Relaxed surfaces of Mg5Au2 (Ibam)

Miller indices refer to the conventional cell with roughly a = 6.9 Å, b = 13.5 Å, c = 6.0 Å. A slab's termination, or an adsorbate's site, needn't be the most stable one. Unless it was free, the lattice is the bulk crystal's, which may come from another functional.

A (121) slab (12 Au and 30 Mg atoms), relaxed in RPBE:
42
Lattice="8.2248 0 0 0.8139 9.2455 0 0 0 25.624" pbc="T T F"
Mg 8.279 7.604 7.536
Mg 1.902 0.494 8.003
Mg 6.725 3.096 8.006
Mg 4.976 0.542 8.154
Mg 2.628 5.277 8.21
Au 3.825 2.916 9.047
Au 8.152 5.326 8.998
Au 7.613 0.629 9.102
Au 4.237 7.655 9.093
Mg 5.43 5.213 9.696
Mg 0.991 2.835 9.794
Mg 1.681 7.386 10.137
Mg 6.844 7.884 10.37
Mg 3.111 0.922 10.91
Mg 5.881 2.366 10.966
Mg 2.955 4.456 11.547
Mg 8.066 4.897 11.732
Mg 4.333 7.195 11.873
Mg 8.067 0.327 11.959
Au 5.191 0.241 12.722
Au 1.32 2.558 12.823
Au 5.47 4.713 12.801
Au 1.599 7.03 12.902
Mg 6.948 6.944 13.665
Mg 2.457 0.076 13.751
Mg 6.949 2.374 13.892
Mg 3.835 2.816 14.077
Mg 0.909 4.905 14.658
Mg 3.679 6.35 14.714
Mg 0.76 8.632 15.254
Mg 5.923 9.131 15.487
Mg 5.799 4.436 15.83
Mg 1.36 2.058 15.928
Au 7.402 6.643 16.522
Au 3.367 8.861 16.531
Au 6.863 1.946 16.626
Au 2.965 4.355 16.577
Mg 4.162 1.994 17.414
Mg 1.814 6.729 17.47
Mg 8.29 4.176 17.618
Mg 4.888 6.777 17.621
Mg 7.55 8.913 18.088

A (121) slab with Cl added as an adsorbate (12 Au, 1 Cl and 30 Mg atoms), relaxed in RPBE with the first 23 atoms held:
43
Lattice="8.2248 0 0 0.8139 9.2455 0 0 0 25.624" pbc="T T F"
Mg 8.279 7.604 6.286
Mg 1.902 0.494 6.753
Mg 6.725 3.096 6.756
Mg 4.976 0.542 6.904
Mg 2.628 5.277 6.96
Au 8.152 5.326 7.748
Au 3.825 2.916 7.797
Au 4.237 7.655 7.843
Au 7.613 0.629 7.852
Mg 5.43 5.213 8.446
Mg 0.991 2.835 8.544
Mg 1.681 7.386 8.887
Mg 6.844 7.884 9.12
Mg 3.111 0.922 9.66
Mg 5.881 2.366 9.716
Mg 2.955 4.456 10.297
Mg 8.066 4.897 10.482
Mg 4.333 7.195 10.623
Mg 8.067 0.327 10.709
Au 5.191 0.241 11.472
Au 1.32 2.558 11.573
Au 5.47 4.713 11.551
Au 1.599 7.03 11.652
Mg 6.968 6.965 12.353
Mg 2.451 0.083 12.487
Mg 6.944 2.395 12.664
Mg 3.832 2.811 12.817
Mg 0.908 4.894 13.378
Mg 3.698 6.349 13.505
Mg 8.957 8.65 14.025
Mg 5.919 9.102 14.241
Mg 1.326 2.044 14.651
Mg 5.742 4.408 14.672
Au 7.362 6.628 15.159
Au 3.345 8.835 15.243
Au 2.899 4.314 15.323
Au 6.827 1.886 15.424
Mg 4.119 1.975 16.149
Mg 1.787 6.703 16.158
Mg 8.276 4.164 16.343
Mg 4.927 6.879 16.565
Mg 7.453 8.835 16.92
Cl 5.942 7.879 18.612

A (112) slab (16 Au and 40 Mg atoms), relaxed in RPBE:
56
Lattice="8.2248 0 0 -0.0372 12.9296 0 0 0 24.421" pbc="T T F"
Au 4.596 3.457 7.508
Mg 6.144 11.09 7.53
Mg 2.016 4.332 7.619
Mg 4.575 6.182 7.923
Mg 1.261 9.711 7.854
Mg 0.647 12.712 7.949
Au 3.341 11.582 8.054
Mg 7.069 4.396 8.213
Mg 6.219 1.382 8.347
Au 1.978 7.094 8.555
Mg 7.363 7.618 8.631
Mg 3.212 1.332 8.661
Mg 4.074 9.053 8.877
Au 0.563 2.385 9.087
Au 7.605 10.492 9.85
Mg 4.215 3.897 10.32
Mg 0.947 5.136 10.287
Mg 5.046 11.6 10.321
Au 6.291 5.822 10.61
Mg 1.929 11.552 10.696
Mg 7.683 0.338 10.815
Mg 3.584 6.806 10.855
Mg 1.01 8.544 11.034
Au 4.95 1.336 11.177
Mg 2.084 1.98 11.424
Mg 6.183 8.5 11.415
Mg 7.017 3.269 11.49
Au 3.566 9.557 11.787
Au 2.41 4.773 12.634
Mg 7.184 11.061 12.931
Mg 8.018 5.83 13.006
Mg 3.892 12.35 12.997
Au 1.063 0.064 13.244
Mg 4.966 5.786 13.387
Mg 6.555 1.062 13.606
Mg 2.392 7.524 13.566
Mg 4.048 2.778 13.725
Au 7.91 8.508 13.811
Mg 0.93 2.73 14.1
Mg 5.03 9.194 14.134
Mg 1.761 10.433 14.101
Au 6.596 3.838 14.571
Au 5.413 11.945 15.334
Mg 1.903 5.277 15.544
Mg 2.801 0.069 15.76
Mg 6.838 6.712 15.79
Au 3.998 7.236 15.866
Mg 8.019 0.018 16.074
Mg 7.132 9.934 16.208
Au 2.635 2.748 16.367
Mg 5.329 1.618 16.472
Mg 1.401 8.148 16.498
Mg 4.716 4.619 16.567
Mg 3.96 9.998 16.802
Mg 8.056 3.24 16.891
Au 1.38 10.873 16.913

A (112) slab with Cl added as an adsorbate (16 Au, 1 Cl and 40 Mg atoms), relaxed in RPBE with the first 28 atoms held:
57
Lattice="8.2248 0 0 -0.0372 12.9296 0 0 0 24.421" pbc="T T F"
Au 4.596 3.457 6.258
Mg 6.144 11.09 6.28
Mg 2.016 4.332 6.369
Mg 1.261 9.711 6.604
Mg 4.575 6.182 6.673
Mg 0.647 12.712 6.699
Au 3.341 11.582 6.804
Mg 7.069 4.396 6.963
Mg 6.219 1.382 7.097
Au 1.978 7.094 7.305
Mg 3.212 1.332 7.411
Mg 7.363 7.618 7.381
Mg 4.074 9.053 7.627
Au 0.563 2.385 7.837
Au 7.605 10.492 8.6
Mg 0.947 5.136 9.037
Mg 4.215 3.897 9.07
Mg 5.046 11.6 9.071
Au 6.291 5.822 9.36
Mg 1.929 11.552 9.446
Mg 7.683 0.338 9.565
Mg 3.584 6.806 9.605
Mg 1.01 8.544 9.784
Au 4.95 1.336 9.927
Mg 2.084 1.98 10.174
Mg 7.017 3.269 10.24
Mg 6.183 8.5 10.165
Au 3.566 9.557 10.537
Au 2.404 4.762 11.395
Mg 7.225 11.047 11.664
Mg 3.911 12.344 11.749
Mg 8.008 5.825 11.766
Au 1.084 0.063 11.989
Mg 4.981 5.77 12.142
Mg 2.409 7.538 12.306
Mg 6.574 1.055 12.386
Mg 4.064 2.776 12.449
Au 7.927 8.507 12.594
Mg 0.93 2.722 12.894
Mg 5.041 9.224 12.879
Mg 1.784 10.438 12.87
Au 6.584 3.799 13.398
Au 5.43 11.975 14.089
Mg 1.93 5.321 14.267
Mg 2.808 0.1 14.509
Mg 6.881 6.692 14.566
Au 4.014 7.287 14.603
Mg 8.018 0.029 14.923
Mg 7.149 9.958 14.95
Au 2.681 2.802 15.095
Mg 5.311 1.669 15.214
Mg 4.698 4.702 15.32
Mg 1.416 8.163 15.252
Mg 3.977 10.039 15.549
Mg 8.143 3.477 15.67
Au 1.398 10.891 15.654
Cl 7.144 1.638 17.021

A (112) slab with Cl added as an adsorbate (16 Au, 1 Cl and 40 Mg atoms), relaxed in RPBE with the first 28 atoms held:
57
Lattice="8.2248 0 0 -0.0372 12.9296 0 0 0 24.421" pbc="T T F"
Au 4.596 3.457 6.258
Mg 6.144 11.09 6.28
Mg 2.016 4.332 6.369
Mg 1.261 9.711 6.604
Mg 4.575 6.182 6.673
Mg 0.647 12.712 6.699
Au 3.341 11.582 6.804
Mg 7.069 4.396 6.963
Mg 6.219 1.382 7.097
Au 1.978 7.094 7.305
Mg 3.212 1.332 7.411
Mg 7.363 7.618 7.381
Mg 4.074 9.053 7.627
Au 0.563 2.385 7.837
Au 7.605 10.492 8.6
Mg 0.947 5.136 9.037
Mg 4.215 3.897 9.07
Mg 5.046 11.6 9.071
Au 6.291 5.822 9.36
Mg 1.929 11.552 9.446
Mg 7.683 0.338 9.565
Mg 3.584 6.806 9.605
Mg 1.01 8.544 9.784
Au 4.95 1.336 9.927
Mg 2.084 1.98 10.174
Mg 7.017 3.269 10.24
Mg 6.183 8.5 10.165
Au 3.566 9.557 10.537
Au 2.403 4.749 11.401
Mg 7.213 11.044 11.672
Mg 8.008 5.818 11.761
Mg 3.907 12.336 11.754
Au 1.087 0.049 11.969
Mg 4.981 5.755 12.131
Mg 2.403 7.523 12.313
Mg 6.538 1.07 12.368
Mg 4.054 2.772 12.491
Au 7.918 8.499 12.591
Mg 0.916 2.702 12.888
Mg 5.032 9.21 12.885
Mg 1.776 10.425 12.878
Au 6.598 3.81 13.418
Au 5.43 11.949 14.095
Mg 1.893 5.29 14.276
Mg 6.865 6.671 14.549
Mg 2.848 0.069 14.552
Au 3.997 7.267 14.608
Mg 8.042 12.847 14.666
Mg 7.126 9.912 14.985
Au 2.679 2.763 15.096
Mg 5.363 1.626 15.279
Mg 4.674 4.677 15.305
Mg 1.402 8.136 15.258
Mg 3.969 10.011 15.564
Mg 8.161 3.352 15.699
Au 1.389 10.858 15.672
Cl 6.799 2.114 17.275

A (121) slab with H added as an adsorbate (12 Au, 1 H and 30 Mg atoms), relaxed in RPBE with the first 23 atoms held:
43
Lattice="8.2248 0 0 0.8139 9.2455 0 0 0 25.624" pbc="T T F"
Mg 8.279 7.604 6.286
Mg 1.902 0.494 6.753
Mg 6.725 3.096 6.756
Mg 4.976 0.542 6.904
Mg 2.628 5.277 6.96
Au 8.152 5.326 7.748
Au 3.825 2.916 7.797
Au 4.237 7.655 7.843
Au 7.613 0.629 7.852
Mg 5.43 5.213 8.446
Mg 0.991 2.835 8.544
Mg 1.681 7.386 8.887
Mg 6.844 7.884 9.12
Mg 3.111 0.922 9.66
Mg 5.881 2.366 9.716
Mg 2.955 4.456 10.297
Mg 8.066 4.897 10.482
Mg 4.333 7.195 10.623
Mg 8.067 0.327 10.709
Au 5.191 0.241 11.472
Au 1.32 2.558 11.573
Au 5.47 4.713 11.551
Au 1.599 7.03 11.652
Mg 6.947 6.973 12.388
Mg 2.499 0.119 12.503
Mg 6.932 2.384 12.655
Mg 3.798 2.876 12.877
Mg 0.896 4.928 13.418
Mg 3.634 6.399 13.511
Mg 0.847 8.534 13.989
Mg 6.009 9.161 14.32
Mg 5.779 4.49 14.562
Mg 1.314 2.087 14.716
Au 7.368 6.705 15.222
Au 3.399 8.913 15.265
Au 6.819 2.034 15.419
Au 2.867 4.499 15.452
Mg 4.124 2.103 16.166
Mg 8.291 4.285 16.375
Mg 4.873 6.789 16.376
Mg 1.756 6.952 16.596
Mg 7.825 8.988 16.898
H 0.932 8.165 17.919

A (121) slab with H added as an adsorbate (12 Au, 1 H and 30 Mg atoms), relaxed in RPBE with the first 23 atoms held:
43
Lattice="8.2248 0 0 0.8139 9.2455 0 0 0 25.624" pbc="T T F"
Mg 8.279 7.604 6.286
Mg 1.902 0.494 6.753
Mg 6.725 3.096 6.756
Mg 4.976 0.542 6.904
Mg 2.628 5.277 6.96
Au 8.152 5.326 7.748
Au 3.825 2.916 7.797
Au 4.237 7.655 7.843
Au 7.613 0.629 7.852
Mg 5.43 5.213 8.446
Mg 0.991 2.835 8.544
Mg 1.681 7.386 8.887
Mg 6.844 7.884 9.12
Mg 3.111 0.922 9.66
Mg 5.881 2.366 9.716
Mg 2.955 4.456 10.297
Mg 8.066 4.897 10.482
Mg 4.333 7.195 10.623
Mg 8.067 0.327 10.709
Au 5.191 0.241 11.472
Au 1.32 2.558 11.573
Au 5.47 4.713 11.551
Au 1.599 7.03 11.652
Mg 6.965 6.958 12.401
Mg 2.466 0.07 12.538
Mg 6.954 2.364 12.643
Mg 3.834 2.818 12.802
Mg 0.885 4.918 13.417
Mg 3.656 6.317 13.433
Mg 8.97 8.63 14.019
Mg 5.899 9.13 14.245
Mg 5.808 4.436 14.555
Mg 1.369 2.078 14.662
Au 2.944 4.389 15.337
Au 7.357 6.661 15.294
Au 3.343 8.891 15.321
Au 6.864 1.945 15.383
Mg 4.189 2.078 16.168
Mg 1.754 6.716 16.257
Mg 8.289 4.181 16.378
Mg 4.831 6.641 16.377
Mg 7.464 8.916 16.855
H 3.315 7.89 16.958

A (121) slab with H added as an adsorbate (12 Au, 1 H and 30 Mg atoms), relaxed in RPBE with the first 23 atoms held:
43
Lattice="8.2248 0 0 0.8139 9.2455 0 0 0 25.624" pbc="T T F"
Mg 8.279 7.604 6.286
Mg 1.902 0.494 6.753
Mg 6.725 3.096 6.756
Mg 4.976 0.542 6.904
Mg 2.628 5.277 6.96
Au 8.152 5.326 7.748
Au 3.825 2.916 7.797
Au 4.237 7.655 7.843
Au 7.613 0.629 7.852
Mg 5.43 5.213 8.446
Mg 0.991 2.835 8.544
Mg 1.681 7.386 8.887
Mg 6.844 7.884 9.12
Mg 3.111 0.922 9.66
Mg 5.881 2.366 9.716
Mg 2.955 4.456 10.297
Mg 8.066 4.897 10.482
Mg 4.333 7.195 10.623
Mg 8.067 0.327 10.709
Au 5.191 0.241 11.472
Au 1.32 2.558 11.573
Au 5.47 4.713 11.551
Au 1.599 7.03 11.652
Mg 6.941 6.955 12.401
Mg 2.489 0.08 12.498
Mg 6.937 2.348 12.726
Mg 3.821 2.834 12.796
Mg 0.898 4.934 13.387
Mg 3.687 6.338 13.469
Mg 0.787 8.579 13.975
Mg 5.96 9.145 14.251
Mg 1.313 2.061 14.588
Mg 5.769 4.429 14.648
Au 2.904 4.34 15.308
Au 7.4 6.639 15.266
Au 3.357 8.887 15.268
Au 6.844 1.973 15.511
Mg 4.053 1.99 16.12
Mg 1.856 6.735 16.225
Mg 8.355 4.212 16.343
Mg 4.933 6.882 16.41
Mg 7.657 8.827 16.858
H 7.026 1.532 17.25

A (121) slab (12 Au and 30 Mg atoms), relaxed in RPBE with the first 23 atoms held:
42
Lattice="8.2248 0 0 0.8139 9.2455 0 0 0 25.624" pbc="T T F"
Mg 8.279 7.604 6.286
Mg 1.902 0.494 6.753
Mg 6.725 3.096 6.756
Mg 4.976 0.542 6.904
Mg 2.628 5.277 6.96
Au 8.152 5.326 7.748
Au 3.825 2.916 7.797
Au 4.237 7.655 7.843
Au 7.613 0.629 7.852
Mg 5.43 5.213 8.446
Mg 0.991 2.835 8.544
Mg 1.681 7.386 8.887
Mg 6.844 7.884 9.12
Mg 3.111 0.922 9.66
Mg 5.881 2.366 9.716
Mg 2.955 4.456 10.297
Mg 8.066 4.897 10.482
Mg 4.333 7.195 10.623
Mg 8.067 0.327 10.709
Au 5.191 0.241 11.472
Au 1.32 2.558 11.573
Au 5.47 4.713 11.551
Au 1.599 7.03 11.652
Mg 6.951 6.955 12.405
Mg 2.462 0.082 12.501
Mg 6.947 2.387 12.648
Mg 3.828 2.814 12.825
Mg 0.887 4.914 13.414
Mg 3.658 6.336 13.465
Mg 8.982 8.616 14
Mg 5.917 9.146 14.242
Mg 5.769 4.441 14.606
Mg 1.336 2.057 14.677
Au 2.916 4.349 15.338
Au 7.373 6.651 15.275
Au 3.346 8.861 15.275
Au 6.832 1.96 15.396
Mg 4.14 2.008 16.197
Mg 1.795 6.735 16.234
Mg 8.274 4.184 16.377
Mg 4.877 6.802 16.406
Mg 7.535 8.916 16.845

A (112) slab with H added as an adsorbate (16 Au, 1 H and 40 Mg atoms), relaxed in RPBE with the first 28 atoms held:
57
Lattice="8.2248 0 0 -0.0372 12.9296 0 0 0 24.421" pbc="T T F"
Au 4.596 3.457 6.258
Mg 6.144 11.09 6.28
Mg 2.016 4.332 6.369
Mg 1.261 9.711 6.604
Mg 4.575 6.182 6.673
Mg 0.647 12.712 6.699
Au 3.341 11.582 6.804
Mg 7.069 4.396 6.963
Mg 6.219 1.382 7.097
Au 1.978 7.094 7.305
Mg 3.212 1.332 7.411
Mg 7.363 7.618 7.381
Mg 4.074 9.053 7.627
Au 0.563 2.385 7.837
Au 7.605 10.492 8.6
Mg 0.947 5.136 9.037
Mg 4.215 3.897 9.07
Mg 5.046 11.6 9.071
Au 6.291 5.822 9.36
Mg 1.929 11.552 9.446
Mg 7.683 0.338 9.565
Mg 3.584 6.806 9.605
Mg 1.01 8.544 9.784
Au 4.95 1.336 9.927
Mg 2.084 1.98 10.174
Mg 7.017 3.269 10.24
Mg 6.183 8.5 10.165
Au 3.566 9.557 10.537
Au 2.422 4.764 11.375
Mg 7.183 11.068 11.676
Mg 8.02 5.828 11.774
Mg 3.907 12.339 11.761
Au 1.061 0.059 11.985
Mg 4.97 5.793 12.168
Mg 2.374 7.527 12.332
Mg 6.564 1.071 12.372
Mg 4.076 2.801 12.491
Au 7.901 8.524 12.484
Mg 0.953 2.709 12.87
Mg 5.038 9.194 12.893
Mg 1.744 10.434 12.873
Au 6.634 3.866 13.394
Au 5.442 11.922 14.119
Mg 1.938 5.255 14.269
Mg 2.841 0.102 14.518
Mg 6.857 6.747 14.555
Au 3.988 7.234 14.625
Mg 8.046 0.003 14.805
Mg 7.191 9.876 14.97
Au 2.69 2.76 15.129
Mg 5.375 1.628 15.226
Mg 1.413 8.15 15.266
Mg 4.738 4.639 15.366
Mg 3.985 9.984 15.573
Au 1.433 10.91 15.647
Mg 8.123 3.209 15.663
H 7.741 8.009 15.838

A (112) slab with H added as an adsorbate (16 Au, 1 H and 40 Mg atoms), relaxed in RPBE with the first 28 atoms held:
57
Lattice="8.2248 0 0 -0.0372 12.9296 0 0 0 24.421" pbc="T T F"
Au 4.596 3.457 6.258
Mg 6.144 11.09 6.28
Mg 2.016 4.332 6.369
Mg 1.261 9.711 6.604
Mg 4.575 6.182 6.673
Mg 0.647 12.712 6.699
Au 3.341 11.582 6.804
Mg 7.069 4.396 6.963
Mg 6.219 1.382 7.097
Au 1.978 7.094 7.305
Mg 3.212 1.332 7.411
Mg 7.363 7.618 7.381
Mg 4.074 9.053 7.627
Au 0.563 2.385 7.837
Au 7.605 10.492 8.6
Mg 0.947 5.136 9.037
Mg 4.215 3.897 9.07
Mg 5.046 11.6 9.071
Au 6.291 5.822 9.36
Mg 1.929 11.552 9.446
Mg 7.683 0.338 9.565
Mg 3.584 6.806 9.605
Mg 1.01 8.544 9.784
Au 4.95 1.336 9.927
Mg 2.084 1.98 10.174
Mg 7.017 3.269 10.24
Mg 6.183 8.5 10.165
Au 3.566 9.557 10.537
Au 2.404 4.767 11.396
Mg 7.207 11.048 11.678
Mg 3.893 12.35 11.749
Mg 8.008 5.838 11.758
Au 1.073 0.061 11.997
Mg 4.969 5.78 12.141
Mg 2.395 7.522 12.317
Mg 6.574 1.052 12.367
Mg 4.069 2.786 12.459
Au 7.918 8.513 12.594
Mg 0.944 2.727 12.864
Mg 5.031 9.196 12.886
Mg 1.776 10.435 12.87
Au 6.599 3.83 13.334
Au 5.404 11.95 14.076
Mg 1.885 5.288 14.323
Mg 2.797 0.088 14.53
Mg 6.863 6.683 14.554
Au 3.995 7.25 14.614
Mg 7.987 0.054 14.949
Mg 7.134 9.961 14.954
Au 2.667 2.765 15.112
Mg 5.355 1.647 15.201
Mg 1.399 8.165 15.236
Mg 4.712 4.647 15.312
Mg 3.954 10.016 15.549
Mg 8.073 3.25 15.62
Au 1.374 10.897 15.667
H 7.186 1.531 16.115

A (112) slab (12 Au and 30 Mg atoms), relaxed in RPBE:
42
Lattice="8.2248 0 0 -0.0372 12.9296 0 0 0 21.7042" pbc="T T F"
Au 4.593 3.507 7.513
Mg 6.107 11.069 7.524
Mg 2.009 4.384 7.615
Mg 1.258 9.699 7.792
Mg 0.641 12.699 7.895
Mg 4.573 6.217 7.987
Au 3.316 11.582 8.068
Mg 7.079 4.435 8.181
Mg 6.21 1.403 8.259
Mg 3.196 1.355 8.585
Au 1.972 7.109 8.611
Mg 7.375 7.636 8.621
Mg 4.016 9.075 8.949
Au 0.548 2.393 9.025
Au 7.605 10.48 9.816
Mg 4.197 3.923 10.295
Mg 0.941 5.15 10.335
Mg 5.029 11.605 10.341
Au 6.282 5.828 10.597
Mg 1.931 11.554 10.635
Mg 7.652 0.339 10.73
Mg 3.561 6.826 10.974
Au 4.93 1.337 11.107
Mg 1.02 8.541 11.069
Mg 2.047 2.015 11.369
Mg 7.016 3.242 11.41
Mg 6.147 8.489 11.363
Au 3.571 9.614 11.888
Au 2.441 4.772 12.68
Mg 7.16 11.02 12.756
Au 1.016 0.056 13.093
Mg 8.017 5.81 13.12
Mg 3.801 12.458 13.083
Mg 5.003 5.762 13.446
Mg 4.134 2.73 13.523
Au 7.86 8.513 13.636
Mg 6.64 0.948 13.717
Mg 2.31 7.396 13.81
Mg 1.693 10.395 13.913
Mg 0.979 2.781 14.089
Au 6.619 3.658 14.191
Mg 5.068 9.026 14.181

A (112) slab with H added as an adsorbate (12 Au, 1 H and 30 Mg atoms), relaxed in RPBE with the first 23 atoms held:
43
Lattice="8.2248 0 0 -0.0372 12.9296 0 0 0 21.7042" pbc="T T F"
Au 4.593 3.507 6.263
Mg 6.107 11.069 6.274
Mg 2.009 4.384 6.365
Mg 1.258 9.699 6.542
Mg 0.641 12.699 6.645
Mg 4.573 6.217 6.737
Au 3.316 11.582 6.818
Mg 7.079 4.435 6.931
Mg 6.21 1.403 7.009
Mg 3.196 1.355 7.335
Au 1.972 7.109 7.361
Mg 7.375 7.636 7.371
Mg 4.016 9.075 7.699
Au 0.548 2.393 7.775
Au 7.605 10.48 8.566
Mg 4.197 3.923 9.045
Mg 0.941 5.15 9.085
Mg 5.029 11.605 9.091
Au 6.282 5.828 9.347
Mg 1.931 11.554 9.385
Mg 7.652 0.339 9.48
Mg 3.561 6.826 9.724
Mg 1.02 8.541 9.819
Au 4.93 1.341 9.875
Mg 2.037 2.014 10.107
Mg 6.149 8.483 10.124
Mg 7.009 3.242 10.151
Au 3.568 9.595 10.618
Au 2.411 4.782 11.421
Mg 7.127 11.025 11.522
Au 0.996 0.064 11.826
Mg 3.804 12.439 11.818
Mg 7.969 5.837 11.861
Mg 4.119 2.754 12.251
Mg 4.934 5.808 12.329
Au 7.853 8.53 12.422
Mg 6.624 0.97 12.451
Mg 2.311 7.42 12.563
Mg 1.671 10.416 12.652
Mg 0.946 2.795 12.815
Au 6.587 3.683 12.949
Mg 5.047 9.012 12.898
H 4.122 7.333 13.481

A (112) slab with H added as an adsorbate (12 Au, 1 H and 30 Mg atoms), relaxed in RPBE with the first 23 atoms held:
43
Lattice="8.2248 0 0 -0.0372 12.9296 0 0 0 21.7042" pbc="T T F"
Au 4.593 3.507 6.263
Mg 6.107 11.069 6.274
Mg 2.009 4.384 6.365
Mg 1.258 9.699 6.542
Mg 0.641 12.699 6.645
Mg 4.573 6.217 6.737
Au 3.316 11.582 6.818
Mg 7.079 4.435 6.931
Mg 6.21 1.403 7.009
Mg 3.196 1.355 7.335
Au 1.972 7.109 7.361
Mg 7.375 7.636 7.371
Mg 4.016 9.075 7.699
Au 0.548 2.393 7.775
Au 7.605 10.48 8.566
Mg 4.197 3.923 9.045
Mg 0.941 5.15 9.085
Mg 5.029 11.605 9.091
Au 6.282 5.828 9.347
Mg 1.931 11.554 9.385
Mg 7.652 0.339 9.48
Mg 3.561 6.826 9.724
Mg 1.02 8.541 9.819
Au 4.919 1.339 9.761
Mg 2.049 2.001 10.121
Mg 6.155 8.47 10.118
Mg 6.992 3.232 10.158
Au 3.585 9.612 10.651
Au 2.445 4.738 11.444
Mg 7.177 10.994 11.462
Au 0.993 0.043 11.83
Mg 3.785 12.511 11.804
Mg 8.025 5.841 11.851
Mg 5 5.735 12.184
Mg 4.183 2.671 12.251
Au 7.878 8.521 12.416
Mg 6.633 0.939 12.466
Mg 2.334 7.394 12.58
Mg 1.696 10.395 12.685
Mg 0.99 2.734 12.853
Au 6.663 3.68 12.931
Mg 5.087 8.97 12.923
H 4.737 0.816 13.089

A (121) slab (8 Au and 20 Mg atoms), relaxed in RPBE with the first 10 atoms held:
28
Lattice="8.2248 0 0 0.8139 9.2455 0 0 0 21.8245" pbc="T T F"
Mg 0.964 2.866 9.84
Mg 5.461 5.161 9.962
Mg 1.732 7.457 10.085
Mg 6.884 7.889 10.22
Mg 3.113 0.871 10.865
Mg 5.889 2.271 10.959
Mg 2.931 4.499 11.604
Mg 8.083 4.931 11.74
Mg 4.355 7.226 11.862
Mg 8.037 0.276 11.984
Mg 8.368 7.659 7.448
Mg 1.934 0.547 7.974
Mg 6.69 3.184 8.026
Mg 5.004 0.553 8.083
Mg 2.696 5.289 8.258
Au 7.63 0.676 9.05
Au 8.172 5.39 8.99
Au 3.845 2.916 9.07
Au 4.283 7.646 9.073
Au 5.156 0.227 12.755
Au 1.371 2.466 12.775
Au 5.532 4.741 12.751
Au 1.643 6.997 12.834
Mg 7.119 7.098 13.566
Mg 3.998 2.589 13.742
Mg 3.125 9.203 13.799
Mg 7.068 2.595 13.851
Mg 1.447 4.729 14.377

A (121) slab (8 Au and 20 Mg atoms), relaxed in RPBE with the first 15 atoms held:
28
Lattice="8.2248 0 0 0.8139 9.2455 0 0 0 21.8245" pbc="T T F"
Mg 8.368 7.659 6.198
Mg 1.934 0.547 6.724
Mg 5.004 0.553 6.833
Mg 6.69 3.184 6.776
Mg 2.696 5.289 7.008
Au 8.172 5.39 7.74
Au 7.63 0.676 7.8
Au 3.845 2.916 7.82
Au 4.283 7.646 7.823
Mg 0.964 2.866 8.59
Mg 5.461 5.161 8.712
Mg 1.732 7.457 8.835
Mg 6.884 7.889 8.97
Mg 3.113 0.871 9.615
Mg 5.889 2.271 9.709
Mg 2.989 4.483 10.235
Mg 8.14 4.991 10.47
Mg 8.005 0.33 10.757
Mg 4.379 7.193 10.847
Au 5.159 0.225 11.509
Au 1.404 2.513 11.501
Au 5.573 4.74 11.49
Au 1.651 7.067 11.588
Mg 7.17 7.115 12.361
Mg 4.04 2.606 12.468
Mg 2.27 0.044 12.573
Mg 7.126 2.678 12.609
Mg 1.593 4.786 13.076

A (121) slab with H added as an adsorbate (8 Au, 1 H and 20 Mg atoms), relaxed in RPBE with the first 15 atoms held:
29
Lattice="8.2248 0 0 0.8139 9.2455 0 0 0 21.8245" pbc="T T F"
Mg 8.368 7.659 6.198
Mg 1.934 0.547 6.724
Mg 5.004 0.553 6.833
Mg 6.69 3.184 6.776
Mg 2.696 5.289 7.008
Au 8.172 5.39 7.74
Au 7.63 0.676 7.8
Au 3.845 2.916 7.82
Au 4.283 7.646 7.823
Mg 0.964 2.866 8.59
Mg 5.461 5.161 8.712
Mg 1.732 7.457 8.835
Mg 6.884 7.889 8.97
Mg 3.113 0.871 9.615
Mg 5.889 2.271 9.709
Mg 3.036 4.412 10.243
Mg 8.205 4.969 10.549
Mg 7.995 0.297 10.746
Mg 4.379 7.184 10.9
Au 1.366 2.506 11.429
Au 5.617 4.73 11.473
Au 5.106 0.313 11.638
Au 1.657 7.06 11.616
Mg 7.183 7.18 12.385
Mg 2.25 0.075 12.57
Mg 7.09 2.583 12.581
Mg 3.964 2.743 12.767
Mg 1.806 4.774 13.126
H 3.112 3.879 14.136

A (121) slab with H added as an adsorbate (8 Au, 1 H and 20 Mg atoms), relaxed in RPBE with the first 15 atoms held:
29
Lattice="8.2248 0 0 0.8139 9.2455 0 0 0 21.8245" pbc="T T F"
Mg 8.368 7.659 6.198
Mg 1.934 0.547 6.724
Mg 5.004 0.553 6.833
Mg 6.69 3.184 6.776
Mg 2.696 5.289 7.008
Au 8.172 5.39 7.74
Au 7.63 0.676 7.8
Au 3.845 2.916 7.82
Au 4.283 7.646 7.823
Mg 0.964 2.866 8.59
Mg 5.461 5.161 8.712
Mg 1.732 7.457 8.835
Mg 6.884 7.889 8.97
Mg 3.113 0.871 9.615
Mg 5.889 2.271 9.709
Mg 3.103 4.277 10.275
Mg 8.262 4.947 10.509
Mg 8.028 0.391 10.813
Mg 4.308 7.121 10.849
Au 5.128 0.107 11.38
Au 5.659 4.749 11.405
Au 1.633 7.114 11.598
Au 1.511 2.495 11.654
Mg 7.171 7.077 12.328
Mg 2.292 0.022 12.625
Mg 4.264 2.511 12.664
Mg 7.242 2.81 12.778
Mg 1.848 4.844 13.066
H 5.746 2.528 13.91

A (130) slab (8 Au and 20 Mg atoms), relaxed in RPBE:
28
Lattice="6.0313 0 0 3.0156 12.5731 0 0 0 21.216" pbc="T T F"
Mg 6.034 7.054 7.308
Mg 1.505 4.197 7.613
Mg 4.531 4.198 7.613
Au 3.017 6.477 7.726
Mg 3.015 9.168 8.164
Au 3.018 1.803 8.389
Mg 4.547 11.853 8.482
Mg 7.517 11.857 8.479
Au 6.033 9.385 8.889
Mg 6.033 1.948 9.083
Mg 4.527 7.036 10.044
Mg 7.536 7.039 10.044
Au 6.036 4.632 10.182
Mg 3.014 3.867 10.302
Mg 3.018 0.672 10.914
Au 3.011 12.48 11.034
Mg 4.52 10.076 11.172
Mg 7.542 10.073 11.172
Mg 6.029 2.591 12.133
Au 3.014 7.727 12.327
Mg 1.53 5.255 12.737
Mg 4.5 5.26 12.734
Au 3.013 2.736 12.827
Mg 6.032 7.945 13.052
Au 6.03 10.635 13.49
Mg 1.501 0.341 13.603
Mg 4.527 0.342 13.603
Mg 3.012 10.058 13.908
